Relaxed structures: amorphous Hf54Nb17Si17Sr12 oxide

A learned potential made each cell by melting and quenching, and DFT then relaxed it at 0 K.

A cell of the glass, with its volume free (Hf18Nb6O67Si6Sr4), relaxed in r2SCAN+rVV10:
101
Lattice="10.9345 0 0 0 10.9345 0 0 0 10.9345" pbc="T T T"
Hf 3.514 1.104 0.146
Si 9.463 4.445 0.053
O 2.201 5.057 0.061
O 9.799 8.662 0.081
O 10.436 5.731 0.21
Nb 8.006 8.404 0.506
Hf 3.88 4.281 0.757
O 6.134 3.487 0.943
O 1.294 9.328 0.923
Nb 10.579 1.645 1.027
O 1.839 1.952 1.011
O 5.147 8.404 1.015
O 8.854 1.593 1.373
O 8.56 4.418 1.38
Hf 3.05 8.589 1.448
O 7.438 9.863 1.417
Hf 0.958 5.426 1.546
O 3.673 10.598 1.563
Hf 6.956 5.508 1.684
O 4.137 2.422 1.989
O 8.198 7.327 2.102
Si 5.795 2.514 2.214
O 4.915 5.501 2.167
O 2.018 7 2.347
Hf 5.536 10.01 2.3
O 0.102 3.681 2.378
O 6.233 1.012 2.473
O 0.2 1.086 2.721
O 2.562 4.299 2.653
Hf 2.055 2.158 3.029
O 10.688 6.041 3.321
O 3.836 9.033 3.4
Sr 8.525 0.589 3.517
O 6.093 3.473 3.508
O 7.421 5.63 3.657
Hf 4.282 4.657 3.888
O 9.398 9.168 4.013
Hf 8.816 7.088 4.113
O 6.598 9.837 4.101
Nb 10.457 4.141 4.188
O 8.941 3.058 4.345
O 1.228 8.934 4.262
O 2.276 0.595 4.355
Hf 1.503 6.939 4.4
O 0.83 2.764 4.683
O 3.635 2.86 4.661
O 3.355 6.168 4.74
Hf 7.317 4.193 5.22
Hf 3.013 9.689 5.175
O 4.728 0.089 5.449
O 9.202 5.299 5.353
O 10.154 0.489 5.51
O 0.881 5.137 5.451
O 5.513 5.208 5.512
O 10.585 7.446 5.538
Nb 10.541 9.45 5.474
O 7.656 7.591 5.636
Si 5.891 9.865 5.552
O 4.912 8.562 5.714
Nb 0.983 1.239 5.906
O 6.396 2.395 5.865
Nb 4.592 2.185 6.2
O 2.466 7.815 6.256
Hf 4.508 6.76 6.45
O 1.212 10.23 6.399
O 2.82 1.165 6.837
Hf 10.732 5.966 6.939
O 6.762 9.976 6.943
O 9.53 9.262 7.104
O 7.441 4.346 7.31
O 4.196 3.489 7.385
O 0.557 2.055 7.459
Hf 7.798 8.148 7.496
O 10.104 4.274 7.826
O 3.473 9.645 7.761
O 4.904 0.94 8.023
O 8.921 6.486 8.012
O 6.045 7.24 7.992
Si 3.381 0.28 8.089
Si 8.644 4.857 8.22
O 1.094 6.384 8.291
O 3.736 6.602 8.28
Sr 9.865 0.518 8.364
Hf 2.243 8.032 8.447
Sr 1.869 3.85 8.849
O 7.699 1.274 8.947
Hf 6.427 10.846 9.005
Sr 6.072 3.258 9.246
O 0.731 9.141 9.221
O 2.557 0.548 9.433
O 7.38 9.073 9.516
O 8.335 4.516 9.77
Hf 5.114 7.192 9.881
O 3.845 2.909 10.233
O 3.244 8.053 10.301
O 4.959 5.358 10.374
O 5.367 0.374 10.592
O 10.674 0.165 10.665
O 10.455 3.179 10.669
Si 0.229 9.528 10.7
O 7 6.794 10.915

A cell of the glass, with its volume free (Hf18Nb6O65Si5Sr4), relaxed in r2SCAN+rVV10:
98
Lattice="10.9233 0 0 0 10.9233 0 0 0 10.9233" pbc="T T T"
Hf 7.486 6.757 0.142
O 10.656 9.609 0.136
O 3.132 0.077 0.402
O 9.3 2.573 0.411
O 7.929 8.857 0.365
O 0.135 4.986 0.517
O 1.432 7.359 0.478
O 3.188 2.639 0.571
Hf 4.425 4.247 0.554
Hf 9.822 0.412 0.843
O 0.561 1.519 0.993
O 8.342 5.187 1.132
O 6.094 3.113 1.224
Hf 10.518 6.765 1.575
O 7.907 0.176 1.689
O 6.38 7.301 1.704
Hf 5.861 1.129 1.803
Hf 10.846 3.409 1.783
Hf 2.331 1.165 1.969
O 1.682 9.931 1.966
O 4.134 4.943 2.319
Hf 7.419 8.897 2.28
O 5.483 10.065 2.429
O 8.96 7.635 2.487
O 1.666 3.046 2.721
O 4.15 1.65 2.816
O 10.179 10.541 2.872
O 10.742 5.224 2.959
O 9.645 2.399 3.218
O 0.692 7.644 3.234
O 6.928 1.58 3.515
Nb 8.552 0.674 3.653
Sr 6.551 5.672 3.75
Nb 0.898 9.542 3.739
Hf 3.612 3.628 3.752
O 1.639 0.566 3.946
Nb 4.665 9.524 4.086
O 7.783 9.872 4.22
O 5.55 8.007 4.287
O 2.799 9.194 4.406
Nb 0.848 5.96 4.511
O 5.255 3.927 4.634
O 2.448 5.148 4.598
Hf 9.653 3.044 5.235
O 8.213 4.458 5.173
O 3.107 2.323 5.338
O 8.854 1.028 5.447
Si 1.827 1.364 5.353
O 10.867 9.351 5.351
O 5.341 10.665 5.395
O 10.773 4.785 5.546
O 0.562 2.288 5.672
O 0.95 7.137 6.01
Hf 7.363 10.293 6.286
Sr 5.346 2.329 6.37
O 7.216 6.695 6.526
O 2.006 0.243 6.567
Nb 10.468 8.132 6.971
Hf 8.213 5.033 7.103
O 6.106 8.974 7.123
O 9.096 3.119 7.158
O 3.771 4.611 7.222
O 8.815 9.147 7.219
Sr 1.534 4.092 7.251
O 7.112 0.93 7.405
O 6.406 4.342 7.646
O 9.797 6.382 7.619
Si 6.528 7.541 7.723
Sr 3.767 9.363 7.651
Si 1.453 0.795 8.037
O 10.818 1.019 7.993
O 5.096 6.915 8.205
O 4.903 0.655 8.426
O 2.362 2.099 8.4
Nb 4.896 4.975 8.524
O 0.113 8.769 8.53
Hf 9.497 2.216 8.91
O 1.338 6.132 8.976
Si 6.48 0.739 9.103
O 0.024 3.567 9.132
O 7.493 7.528 9.053
O 2.064 10.678 9.131
O 7.157 10.194 9.241
O 8.548 4.623 9.276
O 7.395 2.14 9.493
O 4.629 3.305 9.516
Hf 10.432 5.451 9.558
Hf 8.886 9.257 9.553
O 2.925 8.241 9.684
O 9.323 0.329 9.852
Hf 3.671 1.437 9.867
Si 2.322 6.783 10.097
O 3.496 5.672 10.295
O 6.136 5.238 10.497
O 9.593 7.065 10.609
O 5.643 0.864 10.709
Hf 7.586 3.681 10.908
Hf 1.737 9.491 10.861

A cell of the glass, with its volume free (Hf18Nb6O67Si6Sr4), relaxed in r2SCAN+rVV10:
101
Lattice="11.1465 0 0 0 11.1465 0 0 0 11.1465" pbc="T T T"
O 10.829 7.337 0.321
O 2.361 7.351 0.308
Hf 6.306 9.532 0.339
O 1.632 9.828 0.419
O 5.85 7.284 0.548
O 5.039 0.346 0.657
O 6.566 4.632 0.722
O 8.554 6.186 0.703
Nb 8.936 4.264 0.79
O 10.686 4.299 0.807
Nb 9.226 8.098 0.884
O 4.285 9.219 0.989
Hf 9.248 0.162 1.168
O 4.04 5.412 1.222
O 11.083 0.968 1.323
O 8.535 2.248 1.388
Nb 3.797 7.436 1.439
O 7.503 9.944 1.837
O 2.825 0.638 1.977
O 2.168 3.506 2.039
Si 4.437 0.887 2.093
O 4.874 2.46 2.09
Hf 6.881 6.083 2.181
O 9.992 9.409 2.264
Hf 1.155 1.807 2.532
O 8.323 4.471 2.669
O 8.216 7.613 2.711
Hf 3.891 4.061 2.794
Sr 1.221 9.61 2.886
O 5.332 7.305 2.985
O 2.783 7.681 3.008
O 5.065 0.115 3.35
O 8.737 0.466 3.272
Hf 8.666 2.494 3.448
O 10.739 2.986 3.354
O 5.819 4.871 3.604
Hf 8.416 9.536 3.676
O 0.805 0.612 4.115
O 3.188 5.356 4.413
O 3.376 2.657 4.513
Hf 4.169 7.19 4.57
O 7.308 3.099 4.749
Si 10.796 3.324 4.965
O 9.995 4.708 5.002
O 6.935 9.55 5.018
O 9.921 9.697 5.037
O 3.944 9.075 5.148
Hf 5.291 10.565 5.172
Nb 6.522 4.672 5.422
O 9.87 2.077 5.471
O 3.079 0.157 5.724
Si 3.695 1.623 5.735
O 1.035 3.469 5.676
O 5.697 6.527 5.653
Hf 10.963 0.319 5.874
O 10.555 7.07 5.881
O 5.303 1.366 5.98
Hf 2.786 4.234 6.03
O 8.042 5.69 6.236
Si 9.707 5.74 6.207
O 4.921 4.154 6.261
O 0.944 9.652 6.356
Nb 10.166 8.746 6.837
O 3.173 7.609 7.02
Hf 2.792 9.619 7.004
O 3.296 2.465 7.102
O 4.902 10.144 7.292
O 9.667 10.697 7.297
O 0.84 1.116 7.407
O 7.068 3.511 7.393
O 8.608 8.101 7.385
Sr 6.29 7.826 7.589
O 2.685 5.143 7.734
O 10.022 5.157 7.686
Hf 5.235 2.834 7.868
Si 2.882 6.636 8.317
O 7.246 10.192 8.327
Hf 8.267 4.648 8.461
Si 5.77 10.718 8.552
O 10.685 8.925 8.748
O 5.619 1.145 8.849
O 2.474 9.69 9.036
O 7.001 6 9.11
O 1.515 6.979 9.087
Nb 0.734 1.577 9.226
O 4.206 6.653 9.271
Hf 9.071 10.314 9.281
O 0.653 3.327 9.408
O 5.067 3.81 9.565
O 10.207 0.822 9.713
O 5.115 9.904 9.803
O 2.366 1.152 10.139
O 8.475 3.651 10.121
Hf 0.864 8.509 10.271
Hf 5.55 5.61 10.41
O 7.939 8.543 10.631
O 7.786 0.051 10.79
Hf 3.228 10.619 10.778
Sr 1.589 4.964 10.996
Sr 6.444 2.21 11.075
O 10.049 9.764 11.06

A cell of the glass, with its volume free (Hf19Nb6O69Si6Sr4), relaxed in r2SCAN+rVV10:
104
Lattice="10.9643 0 0 0 10.9643 0 0 0 10.9643" pbc="T T T"
O 8.18 2.048 0.126
Nb 5.331 2.368 0.285
O 3.614 1.983 0.424
Hf 0.098 6.619 0.455
O 8.922 10.281 0.552
O 5.382 4.434 0.695
O 6.56 6.961 0.743
O 9.971 3.642 1.146
O 3.694 6.915 1.145
Hf 8.304 8.488 1.476
Hf 10.831 10.4 1.525
O 1.761 0.293 1.63
Sr 1.416 2.821 1.576
O 1.167 5.498 1.606
O 9.263 6.524 1.719
O 0.251 8.331 1.672
O 6.579 9.4 1.748
O 6.086 2.338 2.063
Hf 8.527 2.642 2.103
Hf 5.222 7.948 2.143
O 3.952 9.648 2.145
O 10.145 1.22 2.348
O 7.483 4.496 2.534
O 3.526 3.89 2.581
Hf 5.439 4.258 2.846
Hf 2.59 5.598 3.03
O 9.441 9.483 2.969
O 7.512 7.481 3.201
Nb 2.679 10.601 3.194
O 4.856 6.196 3.254
Nb 8.677 5.824 3.374
Sr 5.93 0.196 3.466
O 2.178 7.586 3.509
O 8.02 1.333 3.611
O 3.497 1.139 3.733
O 9.513 3.989 3.705
O 0.655 10.323 3.704
Hf 0.297 8.213 3.788
O 1.28 4.064 3.856
Hf 9.578 0.346 4.233
O 10.174 6.592 4.243
O 5.339 8.579 4.192
Si 10.86 3.713 4.562
O 5.405 3.742 4.781
O 2.931 9.56 4.836
O 10.84 2.095 4.91
O 3.021 5.721 5.053
Hf 6.995 7.97 5.15
O 8.118 9.767 5.099
O 7.553 5.952 5.154
Hf 3.678 7.59 5.161
Sr 3.029 3.054 5.532
O 0.693 8.51 5.757
O 5.834 0.124 6
O 10.674 4.334 6.049
O 8.937 1.021 6.153
Hf 5.971 4.981 6.164
O 5.448 7.022 6.265
O 3.091 0.463 6.532
Nb 1.773 9.834 6.566
O 0.381 0.189 6.806
Hf 7.657 10.674 6.872
Si 4.605 0.44 7.045
Hf 10.308 2.306 7.002
O 3.48 8.388 7.004
O 6.989 3.657 7.205
O 7.055 8.694 7.156
O 4.317 4.741 7.298
O 4.873 1.999 7.484
O 1.238 2.755 7.515
O 9.468 7.079 7.766
Hf 10.747 5.495 7.855
O 1.8 5.522 7.971
Si 6.266 2.565 8.13
O 9.587 3.856 8.143
Hf 5.151 8.366 8.191
O 7.197 1.213 8.334
O 1.505 9.338 8.311
O 4.842 10.356 8.257
Si 3.217 4.922 8.464
O 9.03 9.965 8.479
O 6.606 6.791 8.888
Nb 8.278 8.051 8.892
Hf 0.116 10.725 8.899
O 9.914 1.474 8.973
Si 1.75 2.511 9.047
O 1.875 0.921 9.205
O 3.059 3.464 9.171
O 5.926 3.287 9.54
O 3.947 5.866 9.627
O 6.912 9.3 9.647
O 10.552 5.415 9.854
O 4.154 8.33 9.962
Hf 7.761 0.187 10.144
O 0.727 3.014 10.196
Hf 9.674 3.366 10.171
O 8.009 4.812 10.42
O 1.699 7.242 10.376
Nb 6.41 5.544 10.48
O 9.136 7.806 10.505
Si 3.269 7.091 10.555
Sr 3.254 10.537 10.62
O 5.88 0.638 10.741
O 0.484 10.092 10.658

A cell of the glass, with its volume free (Hf19Nb6O69Si6Sr4), relaxed in r2SCAN+rVV10:
104
Lattice="11.165 0 0 0 11.165 0 0 0 11.165" pbc="T T T"
O 9.68 0.434 0.124
O 3.864 1.704 0.098
Nb 5.87 6.217 0.07
O 10.35 7.872 0.34
O 4.312 4.931 0.43
O 7.501 7.059 0.489
Sr 8.917 3.924 0.705
Hf 7.908 10.844 0.789
O 1.023 1.047 1.013
O 3.85 10.108 0.978
Hf 5.107 0.896 1.368
O 5.052 7.178 1.672
O 6.629 4.86 1.751
O 7.167 1.443 1.874
O 0.049 3.78 1.909
Hf 1.868 10.257 1.876
O 6.414 10.026 2.195
Nb 4.599 4.616 2.282
O 9.32 5.802 2.337
Hf 10.014 7.783 2.325
O 0.218 9.337 2.296
O 8.905 9.653 2.333
Hf 4.667 8.927 2.417
O 4.727 2.756 2.485
O 9.886 1.358 2.817
Hf 0.704 2.119 2.778
O 2.975 5.31 2.867
O 4.116 0.246 3.112
O 0.401 6.716 3.076
O 2.762 8.646 3.054
O 1.16 0.171 3.413
O 8.004 7.528 3.448
O 8.626 3.747 3.488
Hf 10.742 4.859 3.53
Hf 7.515 5.49 3.483
Hf 10.387 10.717 3.644
Hf 8 1.842 3.664
O 2.469 2.382 3.824
O 5.472 5.421 3.844
Nb 7.473 9.311 3.875
Hf 2.29 6.835 4.013
O 8.204 11.034 4.239
O 5.554 8.969 4.321
Nb 4.255 1.657 4.421
O 0.107 3.042 4.514
O 10.286 8.869 4.514
O 6.118 1.832 4.584
O 1.238 5.21 4.936
O 9.815 5.373 5.368
O 3.696 6.619 5.396
O 10.452 0.458 5.455
O 3.939 3.496 5.522
O 7.153 4.856 5.489
Hf 1.864 3.326 5.593
O 1.142 7.53 5.663
O 8.403 2.097 5.78
Si 0.124 8.795 5.812
O 7.663 8.963 5.76
O 4.001 0.603 5.926
Hf 5.095 5.316 5.945
O 1.107 10.025 6.072
Hf 5.556 8.684 6.404
Hf 8.637 4.021 6.529
Si 9.584 1.182 6.557
Hf 0.12 6.019 6.62
O 5.939 6.889 6.813
O 1.724 1.738 6.912
O 10.268 8.143 6.904
Sr 6.349 1.06 7.239
O 3.893 9.381 7.207
Hf 2.538 10.835 7.229
O 1.22 4.413 7.315
O 10.184 2.478 7.373
O 8.803 0.116 7.501
Hf 8.57 9.22 7.659
O 9.726 5.155 7.837
O 6.53 9.773 7.844
O 7.234 3.483 7.876
O 4.841 4.741 7.961
Hf 0.81 2.66 8.526
O 8.046 7.526 8.628
O 1.625 9.5 8.619
O 3.603 0.528 8.848
Si 5.971 3.947 8.801
O 0.363 6.538 8.848
O 5.285 2.481 9.156
O 2.656 3.022 9.348
Si 10.435 5.364 9.301
O 9.954 9.071 9.296
O 0.424 1.009 9.528
Sr 2.901 5.562 9.562
Si 3.804 1.924 9.671
O 11.105 3.999 9.822
Sr 4.876 9.624 9.767
Nb 0.735 8.531 9.875
O 5.002 7.146 9.968
O 6.548 4.705 10.109
Nb 8.734 7.788 10.332
O 9.328 5.793 10.354
O 2.035 7.596 10.682
O 7.718 9.367 10.68
O 6.205 0.235 11
Si 0.102 0.401 10.97
O 0.864 10.095 11.107

A cell of the glass, with its volume free (Hf19Nb6O69Si6Sr4), relaxed in r2SCAN+rVV10:
104
Lattice="11.0355 0 0 0 11.0355 0 0 0 11.0355" pbc="T T T"
O 9.166 0.098 0.023
O 8.114 8.774 0.154
O 2.584 3.755 0.355
Sr 1.829 1.375 0.463
O 9.514 4.961 0.501
Sr 0.884 5.548 0.521
O 4.87 7.189 0.858
O 10.589 7.661 0.991
Hf 8.709 7.03 1.12
O 1.824 9.051 1.066
O 10.169 2.281 1.228
O 5.714 1.968 1.452
Si 0.623 8.445 1.951
Sr 8.179 10.345 2.173
O 2.793 0.557 2.338
O 7.404 3.939 2.27
Hf 9.442 3.9 2.286
Si 6.637 2.597 2.706
O 7.995 8.006 2.703
O 1.305 7.233 2.834
O 10.973 9.569 2.841
Hf 4.475 0.87 3.033
O 0.315 4.4 2.97
Sr 3.99 7.106 2.968
O 5.698 10.313 2.999
O 9.396 5.97 3.054
O 7.723 1.479 3.189
O 5.512 2.559 3.913
O 6.146 6.531 3.948
O 9.561 2.874 4.006
Hf 0.205 6.176 4.234
O 4.269 5.048 4.385
Hf 8.049 6.96 4.447
O 2.358 2.535 4.474
O 9.09 10.539 4.505
Hf 0.37 3.208 4.785
Hf 10.93 9.958 4.824
O 1.707 5.083 4.943
O 4.191 8.603 4.866
Hf 5.886 9.881 4.942
O 0.201 1.04 5.027
O 4.362 0.442 5.076
Hf 8.733 1.372 5.068
O 7.431 4.956 5.088
Si 5.761 5.374 5.112
O 10.241 7.835 5.121
O 1.919 10.127 5.316
O 10.19 4.97 5.533
O 7.206 8.487 5.513
O 6.947 0.41 5.628
Nb 3.208 3.979 5.632
Hf 2.169 1.006 6.075
O 7.553 2.736 6.141
Hf 5.641 1.872 6.196
O 5.31 3.973 6.21
O 1.828 7.634 6.327
Nb 3.184 8.983 6.388
O 9.906 2.702 6.548
O 5.578 6.315 6.474
O 3.651 2.313 6.63
O 1.376 3.246 6.602
Nb 8.618 4.329 6.587
O 8.453 6.531 6.736
O 5.263 9.579 6.947
O 10.703 9.781 6.906
O 3.249 5.133 7.199
Hf 6.413 7.924 7.446
Hf 9.865 7.892 7.354
O 3.095 10.668 7.518
O 0.847 1.036 7.701
O 7.26 4.536 8.005
O 3.628 7.912 8.003
Hf 2.036 6.543 8.091
O 0.064 6.584 8.062
O 8.102 8.732 8.132
O 5.693 1.349 8.164
Hf 0.154 2.987 8.156
Hf 5.205 4.892 8.182
O 8.912 0.206 8.517
O 9.583 4.252 8.558
Nb 10.706 10.73 8.651
O 5.858 6.607 8.921
Hf 4.676 10.681 8.879
O 1.474 4.325 9.141
O 4.125 3.314 9.163
O 10.192 9.022 9.231
O 5.959 9.057 9.314
O 3.547 5.698 9.66
Nb 7.926 9.917 9.745
O 10.709 1.755 9.781
Si 2.96 4.151 9.899
Nb 8.097 4.558 9.895
O 1.843 7.608 9.95
O 1.196 10.433 9.969
O 6.235 4.099 10.114
Hf 4.533 7.568 10.113
O 6.624 0.202 10.232
O 3.591 9.446 10.236
O 4.07 0.992 10.289
Hf 5.718 2.066 10.311
O 7.883 6.3 10.389
O 8.191 2.586 10.52
Si 2.011 9.14 10.489
Si 9.498 1.677 10.915
